Relaxed structures: amorphous SiO2/HfO2 with an oxide layer of 75% B and 25% Sr

Each slab has the added oxide between SiO2 below and HfO2 above. Learned potentials melted, quenched and relaxed it. DFT then relaxed only its middle, for up to 12 steps.

A slab (B6Hf24O107Si24Sr2), relaxed in r2SCAN:
163
Lattice="10.5 0 0 0 10.5 0 0 0 29" pbc="T T F"
O 10.183 8.895 5.25
O 0.717 1.18 5.473
O 9.416 6.224 5.521
O 10.373 3.712 5.599
O 7.665 4.291 5.87
Si 0.645 10.102 5.945
O 4.187 0.811 5.968
O 5.076 3.48 6.013
Si 9.2 7.764 6.016
O 2.51 2.918 6.15
O 7.568 8.087 6.069
O 2.205 9.547 6.101
Si 9.216 4.729 6.175
Si 0.905 2.618 6.275
O 4.89 8.663 6.423
Si 3.995 2.358 6.542
Si 6.223 4.49 6.618
O 5.842 6.102 6.58
Si 3.746 9.859 6.641
Si 6.169 7.696 6.878
O 10.27 10.38 7.278
O 9.73 7.758 7.551
O 9.373 4.705 7.805
O 0.59 2.769 7.895
O 6.368 3.982 8.146
O 4.166 2.169 8.162
Si 9.988 9.17 8.292
O 3.679 10.112 8.261
O 6.127 0.39 8.443
O 6.428 7.874 8.502
Si 10.389 3.931 8.817
Si 4.596 0.791 8.924
O 0.977 9.071 8.912
O 8.571 9.499 8.969
Si 7.453 0.093 9.387
O 8.384 1.392 9.482
O 1.138 4.684 9.509
O 7.374 5.737 9.623
Si 6.415 4.445 9.72
Si 6.946 7.268 9.893
O 9.549 3.495 10.112
O 4.347 0.872 10.497
Si 1.33 9.163 10.515
Si 8.41 2.504 10.63
O 6.979 3.219 10.595
O 5.233 4.93 10.766
O 5.606 7.442 10.826
O 2.923 9.146 10.826
O 8.16 7.752 10.867
O 6.914 10.223 10.864
Si 1.175 4.573 11.123
O 0.577 7.961 11.237
O 0.758 0.035 11.261
O 2.586 5.165 11.599
Si 3.749 10.319 11.583
O 0.005 5.498 11.738
O 1.073 3.065 11.759
Si 5.466 6.169 11.834
O 8.703 1.998 12.133
B 1.377 0.636 12.312
Si 0.281 6.927 12.437
Si 6.526 10.044 12.422
O 2.708 0.632 12.52
Si 7.95 7.465 12.474
O 4.933 9.819 12.532
O 6.928 6.183 12.614
O 4.325 6.367 12.943
B 0.538 2.806 12.993
Si 2.828 5.769 13.083
O 7.285 8.804 13.092
O 6.884 0.902 13.25
O 9.391 7.283 13.183
O 0.653 1.386 13.294
B 8.075 1.641 13.313
O 1.618 6.84 13.361
O 0.026 3.652 13.854
O 2.744 4.58 14.169
O 8.5 1.971 14.529
B 0.665 0.682 14.718
O 0.933 9.924 14.685
O 0.417 1.534 15.73
Hf 9.795 3.223 15.693
Si 2.657 4.847 15.783
O 3.139 6.429 15.816
O 4.89 8.066 15.829
Sr 6.478 1.76 15.956
O 7.995 3.934 16.204
O 6.918 9.466 16.164
O 1.109 4.489 16.283
B 3.724 7.518 16.395
O 3.753 3.904 16.501
B 5.974 8.591 16.512
Sr 0.735 9.63 17.2
O 3.169 8.121 17.495
O 9.166 0.574 17.891
O 9.738 3.17 17.856
O 5.955 8.335 17.922
O 9.266 8.366 17.868
O 2.783 0.355 18.038
O 6.109 3.11 17.992
O 5.925 0.443 18.102
O 6.106 5.65 18.05
O 9.535 5.693 18.14
Hf 7.838 4.383 18.205
Hf 4.484 4.408 18.337
O 2.599 5.434 18.286
Hf 7.808 9.62 18.266
Hf 0.72 4.576 18.387
Hf 4.318 9.679 18.519
O 0.943 8.09 19.345
O 1.089 2.925 19.436
Hf 9.596 1.7 19.47
O 4.133 2.838 19.528
Hf 9.56 7.195 19.517
Hf 6.11 1.806 19.61
Hf 2.551 7.006 19.613
Hf 6.106 6.972 19.635
Hf 2.494 1.529 19.656
O 7.91 2.936 19.682
O 7.721 8.248 19.831
O 4.253 8.191 19.869
O 7.767 0.428 20.027
O 7.764 5.687 20.027
O 4.329 0.388 20.138
O 0.735 0.477 20.059
O 4.417 5.633 20.06
O 0.773 5.689 20.099
O 2.548 1.584 21.723
O 6.047 1.581 21.724
O 9.554 1.586 21.725
O 2.546 6.833 21.722
O 6.051 6.83 21.72
O 9.558 6.836 21.723
O 2.544 4.306 21.92
O 6.047 4.303 21.917
O 9.548 4.306 21.917
O 2.549 9.556 21.923
O 6.048 9.554 21.917
O 9.55 9.556 21.922
Hf 0.799 0.171 22.21
Hf 4.297 0.17 22.208
Hf 7.797 0.168 22.209
Hf 0.797 5.423 22.206
Hf 4.295 5.418 22.202
Hf 7.796 5.418 22.204
Hf 2.544 2.833 23.309
Hf 6.045 2.832 23.308
Hf 9.547 2.835 23.309
Hf 2.548 8.082 23.309
Hf 6.048 8.08 23.306
Hf 9.551 8.084 23.311
O 0.798 1.542 23.682
O 4.296 1.537 23.682
O 7.793 1.537 23.68
O 0.794 3.984 23.735
O 4.296 3.978 23.73
O 7.796 3.979 23.731
O 0.798 6.79 23.682
O 4.299 6.785 23.675
O 7.798 6.787 23.675
O 0.8 9.232 23.739
O 4.3 9.227 23.734
O 7.796 9.228 23.734

A slab (B6Hf24O107Si24Sr2), relaxed in r2SCAN:
163
Lattice="10.5 0 0 0 10.5 0 0 0 29" pbc="T T F"
O 1.71 0.561 5.322
O 2.025 3.406 5.45
O 2.77 6.049 5.712
O 9.518 6.581 5.702
O 8.828 3.955 5.761
O 4.935 7.755 5.825
O 2.35 8.626 5.83
O 10.242 9.147 5.796
Si 1.447 2 6.043
O 10.325 1.927 6.166
Si 1.227 9.735 6.165
O 7.623 1.511 6.271
Si 3.375 7.465 6.28
Si 2.111 4.739 6.426
O 7.717 8.217 6.377
Si 8.882 2.516 6.538
Si 9.522 5.212 6.545
Si 9.323 7.994 6.484
Si 6.15 8.318 6.797
O 0.576 4.932 6.924
O 5.924 9.937 6.889
Si 6.875 0.625 7.437
O 2.175 1.933 7.5
O 3.033 4.495 7.721
O 1.116 10.161 7.755
O 8.635 5.38 7.912
O 3.365 7.484 7.906
O 9.944 7.774 7.99
O 8.842 2.826 8.136
O 5.944 7.46 8.177
O 8.086 10.448 8.282
O 5.98 1.523 8.429
Si 1.67 0.915 8.653
Si 8.258 4.146 8.887
Si 4.543 7.228 8.995
O 6.67 3.954 9.111
Si 3.468 4.404 9.246
Si 5.822 2.667 9.535
Si 10.412 7.83 9.528
O 0.729 1.873 9.625
O 4.288 3.071 9.566
O 4.354 5.718 9.576
O 2.884 0.463 9.666
O 1.491 8.08 9.687
Si 8.376 10.112 9.868
O 2.146 4.156 10.116
O 9.671 9.171 10.078
O 10.188 6.433 10.335
O 4.066 8.172 10.259
O 8.778 4.292 10.366
O 7.098 9.254 10.416
Si 1.327 2.915 10.777
O 8.504 0.903 10.854
Si 2.543 8.227 10.886
O 6.226 2.145 10.982
Si 9.849 5.1 11.229
Si 2.935 0.518 11.322
O 6.595 6.768 11.427
O 0.328 3.854 11.642
O 2.174 1.9 11.743
Si 7.021 8.288 11.697
O 2.245 9.591 11.72
Si 7.42 1.568 11.886
O 2.268 7.034 11.952
O 4.332 0.426 12.123
O 8.434 8.246 12.536
O 9.26 5.646 12.605
O 5.759 8.688 12.707
O 8.017 2.734 12.822
O 6.793 0.467 12.888
O 6.307 4.409 13.098
B 2.752 6.631 13.15
Hf 5.765 6.265 13.196
Si 5.365 10.246 13.197
O 3.813 5.806 13.274
Si 8.994 7.001 13.442
B 7.274 3.602 13.599
O 10.412 7.375 14.078
O 7.775 6.558 14.417
O 2.263 7.113 14.364
O 10.33 0.407 14.643
B 1.035 7.72 14.74
O 4.93 10.186 14.723
O 7.506 3.696 14.937
O 5.395 7.042 15.03
B 0.513 1.487 15.106
B 9.125 10.492 15.217
O 1.857 1.482 15.282
O 8.105 0.864 15.415
O 10.417 2.627 15.677
O 9.017 9.226 15.719
O 1.116 8.543 15.784
O 2.484 4.601 15.875
Hf 3.853 6.056 15.927
Hf 7.078 5.622 16.177
Sr 2.997 10.022 16.292
Hf 8.419 2.651 16.419
Sr 6.696 9.467 16.422
O 5.296 4.867 16.458
Hf 1.768 3.071 16.684
O 8.46 4.562 17.089
O 3.436 7.251 17.416
Hf 10.259 8.639 17.381
O 6.942 7.174 17.492
O 3.064 1.867 17.631
O 10.092 6.748 17.596
O 7.069 2.063 17.736
O 9.705 1.312 17.881
O 0.739 3.824 18.346
O 1.35 8.999 18.43
O 8.7 9.698 18.405
B 8.895 0.48 18.702
O 3.826 9.749 18.825
O 6.273 4.725 19.075
Hf 10.204 5.61 19.162
Hf 2.971 7.878 19.251
Hf 3.419 1.074 19.379
Hf 6.659 6.594 19.353
Hf 10.324 2.453 19.521
Hf 6.898 2.95 19.484
O 8.895 3.842 19.64
O 1.449 6.479 19.849
O 8.55 1.191 19.873
O 5.2 1.715 19.922
O 4.809 6.985 19.91
O 1.502 1.398 19.971
O 8.591 6.526 19.954
O 3.277 2.7 21.603
O 6.777 2.707 21.609
O 10.271 2.704 21.597
O 3.285 7.948 21.599
O 10.276 7.95 21.594
O 6.792 7.955 21.602
O 3.284 0.173 21.791
O 6.782 0.177 21.798
O 10.278 0.176 21.788
O 3.282 5.421 21.799
O 6.781 5.427 21.805
O 10.28 5.421 21.795
Hf 1.53 1.288 22.076
Hf 5.032 1.291 22.089
Hf 8.53 1.295 22.083
Hf 1.531 6.534 22.081
Hf 5.032 6.539 22.088
Hf 8.534 6.543 22.084
Hf 3.277 3.95 23.191
Hf 6.779 3.957 23.195
Hf 10.277 3.951 23.187
Hf 3.283 9.202 23.181
Hf 6.787 9.205 23.187
Hf 10.282 9.204 23.177
O 1.531 7.907 23.547
O 1.522 2.654 23.552
O 5.025 2.657 23.565
O 8.53 2.662 23.561
O 1.529 5.098 23.615
O 5.026 5.1 23.619
O 8.531 5.105 23.616
O 5.037 7.908 23.558
O 8.541 7.911 23.559
O 1.533 10.348 23.602
O 5.032 10.348 23.611
O 8.535 10.355 23.609

A slab (B6Hf24O107Si24Sr2), relaxed in r2SCAN:
163
Lattice="10.5 0 0 0 10.5 0 0 0 29" pbc="T T F"
O 8.546 9.016 5.274
O 9.991 1.163 5.471
O 8.214 6.169 5.503
O 1.482 3.083 5.899
O 9.409 3.753 5.916
Si 7.879 7.685 6.037
Si 9.007 10.452 6.025
O 6.736 4.058 6.099
O 7.59 0.715 6.242
O 2.165 5.665 6.183
O 6.249 7.796 6.192
Si 10.462 2.546 6.26
Si 8.198 4.75 6.346
O 4.088 3.887 6.52
O 3.49 7.952 6.486
Si 2.477 4.132 6.667
O 5.176 10.099 6.708
Si 4.969 8.501 6.93
Si 5.566 3.624 7.148
Si 2.273 7.023 7.081
O 0.841 7.789 7.13
Si 6.334 0.602 7.26
O 9.816 9.944 7.35
O 5.664 2.043 7.461
O 8.616 7.689 7.475
O 10.492 2.224 7.842
Si 10.016 8.405 7.851
O 8.33 4.993 7.963
O 2.137 4.033 8.252
O 5.89 4.426 8.547
O 4.992 8.235 8.519
O 6.987 0.029 8.625
O 2.608 6.528 8.606
Si 7.31 4.896 9.227
Si 10.239 1.796 9.353
Si 2.391 5.164 9.441
O 10.291 8.422 9.443
O 8.653 1.703 9.531
O 6.572 6.362 9.616
O 0.479 0.435 9.8
Si 5.518 7.576 9.938
Si 7.514 0.688 9.982
O 0.21 2.941 10.332
O 8.057 4.324 10.48
O 3.639 4.919 10.45
O 1.164 5.26 10.499
Si 0.49 9.472 10.463
O 6.339 1.513 10.669
O 4.076 7.712 10.716
O 1.959 9.092 10.911
O 8.074 10.096 11.004
O 6.411 8.043 11.283
Si 0.538 4.064 11.404
O 5.577 3.765 11.506
Si 3.295 8.678 11.778
Si 4.379 4.751 11.883
O 10.127 9.407 11.873
Si 6.292 2.419 11.997
B 8.764 9.598 12.048
Si 8.253 4.446 12.122
O 4.107 10.088 12.076
O 9.829 4.651 12.261
O 1.413 3.302 12.507
O 7.573 5.855 12.542
Si 6.395 6.951 12.492
O 7.721 2.952 12.555
O 5.011 6.082 12.561
B 2.643 2.967 12.935
O 3.552 3.997 13.043
O 5.53 1.562 13.106
O 2.913 1.663 13.212
O 2.897 8.071 13.188
Si 4.195 0.65 13.303
O 8.282 9.285 13.268
O 6.458 7.845 13.852
Sr 0.769 8.843 14.059
B 7.205 8.999 14.114
O 8.468 4.291 14.626
O 4.295 0.026 14.778
O 9.844 6.997 14.761
O 9.758 1.424 14.986
O 6.947 9.702 15.194
B 0.404 6.375 15.405
Sr 4.149 7.339 15.424
O 1.66 6.837 15.518
O 6.644 2.142 15.686
Hf 8.441 2.772 15.798
Hf 8.419 5.88 15.829
B 9.965 0.666 16.088
O 6.467 5.927 16.109
O 0.263 10.055 16.14
Hf 5.718 0.551 16.159
O 0.046 5.293 16.21
O 9.255 1.134 17.219
O 8.355 4.181 17.351
O 3.16 8.867 17.416
O 3.487 6.071 17.523
O 8.428 7.035 17.557
O 4.612 1.076 17.687
Hf 1.488 5.683 17.672
Hf 1.278 9.484 17.842
O 6.93 10.327 17.804
O 2.087 3.671 17.93
O 0.719 7.549 18.039
O 5.778 7.775 17.967
O 1.778 1.024 18.112
O 5.464 3.956 18.212
Hf 6.455 5.685 18.152
B 1.597 2.44 18.639
Si 6.321 9.105 18.701
Hf 8.636 0.427 19.038
O 10.058 9.508 19.039
O 0.253 2.627 19.094
O 10.412 5.498 19.097
Hf 3.797 7.568 19.093
Hf 3.555 0.475 19.172
Hf 3.819 4.326 19.151
Hf 9.469 7.347 19.167
Hf 9.207 3.89 19.256
O 5.041 5.999 19.611
O 4.994 9.454 19.554
O 7.962 2.235 19.651
O 2.747 2.377 19.713
O 7.88 5.685 19.676
O 2.453 5.925 19.682
O 7.645 9.05 19.678
O 2.393 9.278 19.704
O 3.717 0.535 21.324
O 8.969 0.538 21.333
O 3.716 4.039 21.326
O 8.966 4.041 21.333
O 3.718 7.538 21.325
O 8.969 7.537 21.332
O 1.19 0.543 21.524
O 6.441 0.545 21.524
O 1.188 4.042 21.521
O 6.441 4.044 21.524
O 1.19 7.542 21.523
O 6.442 7.544 21.526
Hf 2.304 2.293 21.809
Hf 7.556 2.293 21.816
Hf 2.305 5.792 21.809
Hf 7.556 5.793 21.818
Hf 2.306 9.292 21.81
Hf 7.557 9.293 21.817
Hf 4.968 0.541 22.91
Hf 10.221 0.542 22.916
Hf 4.969 4.042 22.91
Hf 10.221 4.042 22.915
Hf 4.969 7.542 22.911
Hf 10.221 7.541 22.915
O 0.867 2.293 23.337
O 3.674 2.29 23.28
O 6.115 2.292 23.337
O 8.925 2.293 23.289
O 0.869 5.791 23.336
O 3.676 5.793 23.281
O 6.116 5.792 23.338
O 8.926 5.794 23.291
O 0.868 9.293 23.336
O 3.675 9.29 23.282
O 6.115 9.294 23.337
O 8.927 9.289 23.29

A slab (B6Hf24O107Si24Sr2), relaxed in r2SCAN:
163
Lattice="10.5 0 0 0 10.5 0 0 0 29" pbc="T T F"
O 1.194 2.421 5.315
O 9.444 0.815 5.674
O 3.773 2.955 5.74
O 1.853 4.984 5.698
O 1.628 7.661 5.793
O 5.391 8.342 5.949
Si 2.246 3.444 6.033
O 3.962 6.274 6.019
O 7.312 9.922 5.974
O 5.031 0.62 6.089
Si 0.433 1.247 6.137
O 1.341 10.381 6.094
O 9.752 8.802 6.263
Si 2.404 6.354 6.388
O 6.418 5.698 6.52
Si 0.856 8.887 6.531
Si 8.786 10.09 6.526
Si 4.861 2.137 6.647
Si 5.823 9.786 6.562
O 6.269 3.005 6.659
Si 5.295 6.881 6.662
Si 6.443 4.4 7.512
O 0.125 1.775 7.64
O 2.088 3.343 7.632
O 2.34 6.485 8.017
O 1.108 8.76 8.129
O 8.699 10.322 8.142
O 4.353 1.982 8.198
O 5.719 9.681 8.191
O 5.27 7.155 8.264
O 5.158 4.375 8.508
O 7.704 4.504 8.543
Si 0.986 2.712 8.62
Si 1.553 7.498 9.03
Si 5.941 8.342 9.12
O 0.121 3.906 9.267
Si 4.735 3.053 9.366
O 0.354 6.499 9.548
O 7.537 8.334 9.461
Si 8.502 9.683 9.607
O 1.553 1.704 9.742
O 6.043 2.38 10.028
Si 7.739 4.989 10.09
Si 0.212 5.098 10.315
O 9.862 9.158 10.274
O 7.88 0.412 10.439
O 3.623 3.556 10.423
O 1.896 8.237 10.445
O 5.12 8.675 10.454
O 3.463 0.263 10.844
O 9.147 5.104 10.855
O 6.582 5.6 10.886
Si 2.078 1.042 11.127
Si 6.814 1.427 11.115
Si 0.634 8.95 11.266
O 1.388 4.746 11.356
Si 4.638 9.836 11.489
Si 2.674 3.792 11.742
O 1.075 10.434 11.748
O 5.77 0.437 11.855
O 7.464 2.521 12.073
O 2.2 2.293 12.158
O 0.179 8.013 12.487
O 4.266 9.033 12.796
O 3.414 4.517 12.948
Sr 7.255 6.218 13.21
O 8.285 8.367 13.622
O 5.859 4.254 13.911
O 4.772 6.646 13.861
Si 9.86 7.973 13.893
Hf 7.328 2.699 14.08
Si 4.444 5.023 14.087
Si 3.955 8.11 14.108
O 7.845 0.801 14.191
O 8.854 3.827 14.289
O 2.413 8.05 14.344
O 9.806 6.454 14.48
O 10.183 9.075 15.016
O 4.668 8.949 15.322
Hf 8.152 9.739 15.251
O 2.278 1.86 15.419
O 10.468 1.387 15.554
B 1.076 2.31 15.589
O 3.804 4.899 15.564
Sr 1.922 9.927 15.699
Hf 9.543 4.968 15.757
O 6.63 2.439 16.055
O 0.694 3.608 16.07
O 6.209 0.051 16.25
O 6.896 8.287 16.155
B 5.659 9.105 16.332
O 7.77 5.082 16.538
B 5.98 1.351 16.625
B 3.997 5.784 16.623
B 9.919 1.06 16.762
O 9.046 0.046 16.92
O 3.085 6.745 16.879
O 5.183 5.619 17.346
O 5.166 1.793 17.625
O 5.2 8.714 17.64
O 10.363 5.493 17.697
O 10.383 1.754 17.871
Hf 6.428 3.82 17.882
Hf 6.582 7.07 18.004
Hf 1.177 3.582 18.159
O 0.901 9.079 18.166
Hf 1.769 6.824 18.39
O 7.912 2.789 18.587
O 8.486 7.551 18.578
O 2.496 2.386 18.817
O 2.263 5.036 18.814
O 7.331 5.344 19.009
B 1.517 10.035 19
O 2.828 10.32 18.96
Hf 4.258 1.833 19.441
Hf 9.261 5.584 19.411
Hf 9.583 8.985 19.392
Hf 9.179 1.735 19.514
Hf 4.379 8.912 19.478
O 2.873 7.671 19.648
O 8.367 10.478 19.627
O 5.421 3.445 19.672
O 10.351 3.706 19.769
O 5.79 7.458 19.806
O 0.554 0.095 19.878
O 0.123 7.113 19.9
O 5.324 0.17 19.965
O 4.302 1.927 21.56
O 9.552 1.929 21.559
O 4.301 5.43 21.559
O 9.551 5.43 21.558
O 4.301 8.928 21.558
O 9.551 8.931 21.557
O 1.58 1.921 21.755
O 6.83 1.923 21.756
O 1.579 5.42 21.754
O 6.83 5.421 21.757
O 1.579 8.921 21.755
O 6.829 8.921 21.754
Hf 0.466 0.172 22.044
Hf 5.716 0.171 22.042
Hf 0.467 3.671 22.043
Hf 5.717 3.673 22.044
Hf 0.467 7.172 22.041
Hf 5.717 7.172 22.043
Hf 3.052 1.921 23.145
Hf 8.303 1.922 23.145
Hf 3.052 5.421 23.144
Hf 8.303 5.422 23.143
Hf 3.053 8.92 23.143
Hf 8.303 8.921 23.143
O 4.348 0.173 23.515
O 9.598 0.176 23.517
O 4.347 3.676 23.516
O 9.598 3.677 23.513
O 4.348 7.176 23.516
O 9.598 7.177 23.514
O 1.907 0.171 23.569
O 7.157 0.172 23.567
O 1.907 3.67 23.569
O 7.157 3.671 23.572
O 1.907 7.17 23.567
O 7.158 7.171 23.568

A slab (B6Hf24O107Si24Sr2), relaxed in r2SCAN:
163
Lattice="10.5 0 0 0 10.5 0 0 0 29" pbc="T T F"
O 4.05 3.231 5.397
O 6.595 4.036 5.469
O 1.349 4.02 5.649
O 7.47 6.649 5.66
O 6.12 1.372 5.806
O 5.039 7.69 5.815
O 3.249 5.728 5.879
Si 5.555 2.891 5.981
O 6.96 9.418 6.016
Si 2.902 4.169 6.129
O 9.084 4.483 6.068
Si 7.578 5.099 6.234
Si 6.583 7.89 6.296
O 8.576 0.774 6.488
Si 0.034 3.964 6.634
Si 3.808 7.034 6.644
Si 7.029 0.372 6.742
O 2.605 8.134 6.753
O 0.008 2.388 7.021
O 0.534 10.145 6.985
Si 9.966 0.881 7.298
O 5.448 2.96 7.588
Si 1.488 8.949 7.639
O 2.979 3.756 7.72
O 0.316 5.029 7.825
O 6.995 5.216 7.769
O 6.71 7.757 7.92
O 4.504 6.445 8.018
O 0.514 7.755 8.195
O 6.599 0.377 8.367
Si 4.164 3.02 8.545
Si 6.077 6.374 8.487
O 2.411 9.719 8.725
O 9.461 0.794 8.828
Si 0.559 6.25 8.836
O 3.743 1.508 8.953
O 2.038 5.987 9.494
Si 2.679 0.515 9.655
O 5.159 9.159 9.841
Si 6.496 10.061 9.764
O 4.644 3.797 9.856
O 1.278 1.2 10.002
O 6.015 6.131 10.056
Si 10.188 1.317 10.172
O 10.068 6.349 10.171
O 7.783 9.273 10.438
O 9.949 2.89 10.474
Si 5.186 4.961 10.823
O 3.053 7.922 10.889
O 3.319 0.008 11.05
O 6.559 0.677 11.027
Si 2.595 6.391 10.969
Si 4.115 9.084 11.101
O 9.498 0.465 11.37
O 3.849 5.539 11.512
Si 7.992 10.435 11.626
Si 10.302 6.232 11.803
O 6.225 4.454 11.895
Si 9.666 3.23 12.043
O 1.41 6.195 12.035
O 8.168 2.692 12.296
O 9.704 4.814 12.298
O 4.864 9.064 12.511
O 9.753 7.38 12.824
O 0.26 2.404 12.893
Si 6.823 3.359 12.9
O 5.697 2.263 13.18
O 7.591 10.341 13.18
Hf 5.449 0.302 13.321
O 3.637 1.04 13.955
B 0.899 1.89 13.985
O 1.299 0.577 14.121
O 7.148 4.044 14.281
B 2.632 0.221 14.376
Si 9.627 7.557 14.469
O 1.43 2.758 14.907
O 8.413 6.592 14.898
O 9.074 1.626 15.01
O 9.338 9.056 15.024
O 2.905 9.589 15.055
O 5.885 10.036 15.1
Sr 4.061 3.319 15.169
O 3.36 6.955 15.17
O 0.594 7.19 15.174
B 0.903 3.974 15.329
Hf 8.002 0.098 15.464
O 10.114 4.201 15.527
O 1.904 4.902 15.486
B 7.295 6.415 15.677
Hf 4.596 8.448 15.703
Hf 8.305 3.352 15.768
Si 1.962 6.49 15.827
O 6.275 7.312 15.784
O 6.8 1.829 16.258
O 7.184 5.215 16.393
Sr 0.92 9.347 16.619
O 3.318 3.196 17.307
O 8.575 0.043 17.431
O 1.983 6.922 17.4
O 4.036 8.837 17.503
O 8.538 3.168 17.763
O 8.386 6.911 17.876
O 2.129 0.366 18.085
O 4.691 5.621 18.057
Hf 6.761 1.814 18.275
Hf 6.735 5.724 18.311
O 6.136 3.709 18.651
O 6.06 9.98 18.763
B 1.632 1.313 18.928
O 4.886 1.612 18.934
Hf 3.456 6.901 18.92
O 0.254 1.577 19.05
Hf 4.045 3.613 18.962
O 0.113 5.109 19.015
O 5.943 7.59 19.036
O 10.45 8.73 18.956
B 6.608 8.774 19.118
Hf 3.949 10.295 19.053
Hf 9.649 6.836 19.276
Hf 9.355 10.352 19.253
Hf 9.618 3.497 19.354
O 7.891 8.832 19.722
O 8.134 1.603 19.777
O 2.545 1.873 19.778
O 2.837 5.204 19.768
O 8.128 5.166 19.781
O 2.941 8.697 19.813
O 4.023 3.439 21.411
O 9.273 3.441 21.405
O 4.021 6.937 21.404
O 9.27 6.939 21.399
O 4.026 10.443 21.41
O 9.274 10.444 21.403
O 1.493 3.44 21.605
O 6.742 3.438 21.603
O 1.489 6.94 21.593
O 6.741 6.939 21.593
O 1.496 10.442 21.604
O 6.743 10.438 21.601
Hf 2.61 1.692 21.895
Hf 7.859 1.689 21.888
Hf 2.607 5.192 21.888
Hf 7.857 5.189 21.882
Hf 2.607 8.689 21.886
Hf 7.857 8.689 21.88
Hf 0.018 3.44 22.994
Hf 5.271 3.438 22.996
Hf 0.018 6.939 22.985
Hf 5.27 6.937 22.988
Hf 0.02 10.439 22.991
Hf 5.271 10.436 22.995
O 1.164 1.69 23.418
O 3.972 1.692 23.374
O 6.415 1.686 23.414
O 9.221 1.692 23.365
O 1.162 5.192 23.412
O 3.971 5.192 23.366
O 6.415 5.19 23.41
O 9.22 5.195 23.361
O 1.165 8.687 23.41
O 3.973 8.688 23.36
O 6.416 8.685 23.41
O 9.222 8.69 23.356

A slab (B6Hf24O107Si24Sr2), relaxed in r2SCAN:
163
Lattice="10.5 0 0 0 10.5 0 0 0 29" pbc="T T F"
O 5.556 5.339 5.399
O 2.915 6.08 5.426
O 3.831 10.454 5.439
O 4.749 7.971 5.52
O 6.627 9.704 5.543
O 1.243 9.675 5.674
Si 4.431 6.442 5.905
O 9.223 9.119 5.941
O 7.293 3.114 5.952
Si 5.069 9.499 5.979
O 1.045 4.351 6.06
O 0.517 7.113 6.058
Si 2.395 0.167 6.237
O 1.891 1.73 6.292
Si 1.555 5.878 6.316
O 9.864 2.401 6.363
Si 6.113 4.17 6.398
Si 0.204 8.68 6.45
Si 7.862 9.688 6.619
Si 0.844 2.901 6.796
Si 8.362 2.306 6.929
O 4.822 3.277 6.87
O 8.015 0.734 7.108
O 4.457 6.346 7.519
O 5.171 9.845 7.578
O 6.718 4.893 7.737
O 2.683 10.059 7.724
O 7.599 8.615 7.834
O 1.917 5.953 7.897
O 0.293 8.938 8.057
Si 4.509 2.993 8.45
O 8.348 3.036 8.4
O 0.941 3.118 8.41
O 3.85 1.557 8.649
Si 3.371 5.82 8.582
Si 4.021 10.445 8.559
Si 7.117 3.914 8.98
O 3.652 4.265 8.999
O 5.918 2.851 9.22
Si 7.74 8.328 9.402
O 9.195 7.649 9.633
Si 0.075 8.496 9.597
Si 0.735 3.802 9.927
O 3.506 6.731 9.88
O 3.992 9.8 10.011
O 6.721 7.302 10.114
O 7.692 9.781 10.136
O 9.864 4.636 10.316
O 7.123 4.723 10.363
O 1.785 4.935 10.439
O 1.153 7.6 10.363
O 10.331 9.88 10.418
Si 2.216 6.472 10.831
O 0.709 2.594 11.06
Si 8.901 10.298 11.079
O 8.864 1.411 11.243
Si 6.991 6.106 11.189
Si 4.239 9.851 11.586
O 5.377 0.474 11.908
Si 9.626 5.11 11.893
O 8.415 6.164 11.972
Si 9.952 2.276 12.052
O 4.668 8.414 12.088
O 2.704 6.629 12.329
O 5.874 6.166 12.356
O 8.796 9.632 12.528
O 2.943 10.294 12.488
O 9.292 3.652 12.641
O 0.33 5.701 12.757
B 5.533 0.976 13.163
Si 5.363 7.472 13.201
O 10.315 1.497 13.456
O 6.69 0.844 13.842
O 4.409 1.515 13.85
O 6.58 8.377 13.776
Si 3.21 0.368 13.989
Hf 1.826 6.22 14.016
B 0.48 0.524 14.19
Hf 7.918 9.72 14.249
O 4.366 7.049 14.434
O 1.771 0.846 14.55
O 10.322 9.936 14.673
O 2.621 4.644 14.842
O 3.899 9.86 15.024
O 1.874 7.888 15.212
O 5.843 4.2 15.354
O 0.042 6.016 15.405
Sr 9.778 3.449 15.473
O 8.442 8.271 15.854
O 8.095 0.456 15.95
Hf 0.074 8.308 16
Sr 6.013 1.686 16.083
Hf 4.104 4.617 16.128
Hf 4.092 8.214 16.133
B 6.649 4.451 16.528
O 6.088 8.086 16.465
O 7.775 3.757 16.615
B 0.337 5.792 16.732
B 7.368 8.362 16.807
O 3.826 6.389 17.033
O 4.19 2.933 17.244
O 0.618 4.656 17.368
O 10.025 2.041 17.467
O 5.98 5.19 17.497
O 0.31 6.941 17.514
O 0.005 9.582 17.551
Hf 8.893 0.404 17.724
O 4.677 10.035 17.684
O 2.647 8.892 17.842
O 7.652 8.919 18.031
B 3.364 10.043 18.106
O 2.66 0.508 18.788
O 7.336 0.82 18.801
Hf 4.717 6.097 18.941
O 2.154 3.211 19.065
Hf 3.947 2.521 19.183
Hf 0.346 2.676 19.17
O 2.763 6.145 19.234
Hf 0.887 5.99 19.307
Hf 1.086 9.575 19.286
Hf 6.11 9.803 19.286
O 10.364 0.679 19.711
O 5.173 7.911 19.677
O 4.747 4.254 19.783
O 10.172 4.401 19.835
O 0.201 7.858 19.829
O 4.933 0.85 19.868
O 1.048 2.572 21.45
O 6.298 2.573 21.448
O 6.299 6.074 21.45
O 1.05 6.073 21.452
O 1.052 9.567 21.455
O 6.3 9.57 21.451
O 3.772 2.581 21.644
O 9.021 2.571 21.642
O 3.77 6.083 21.646
O 9.022 6.076 21.646
O 3.772 9.578 21.645
O 9.024 9.572 21.645
Hf 4.887 0.829 21.931
Hf 10.137 0.823 21.933
Hf 4.887 4.331 21.932
Hf 10.137 4.324 21.933
Hf 4.889 7.83 21.934
Hf 10.141 7.824 21.937
Hf 2.301 2.579 23.034
Hf 7.549 2.572 23.032
Hf 2.301 6.079 23.038
Hf 7.552 6.073 23.035
Hf 2.304 9.577 23.039
Hf 7.553 9.572 23.035
O 1.006 0.829 23.407
O 6.254 0.827 23.407
O 1.005 4.329 23.408
O 6.255 4.327 23.406
O 1.01 7.823 23.413
O 6.26 7.824 23.408
O 3.447 0.83 23.456
O 8.697 0.822 23.457
O 3.448 4.33 23.458
O 8.697 4.321 23.456
O 3.453 7.831 23.465
O 8.702 7.824 23.463
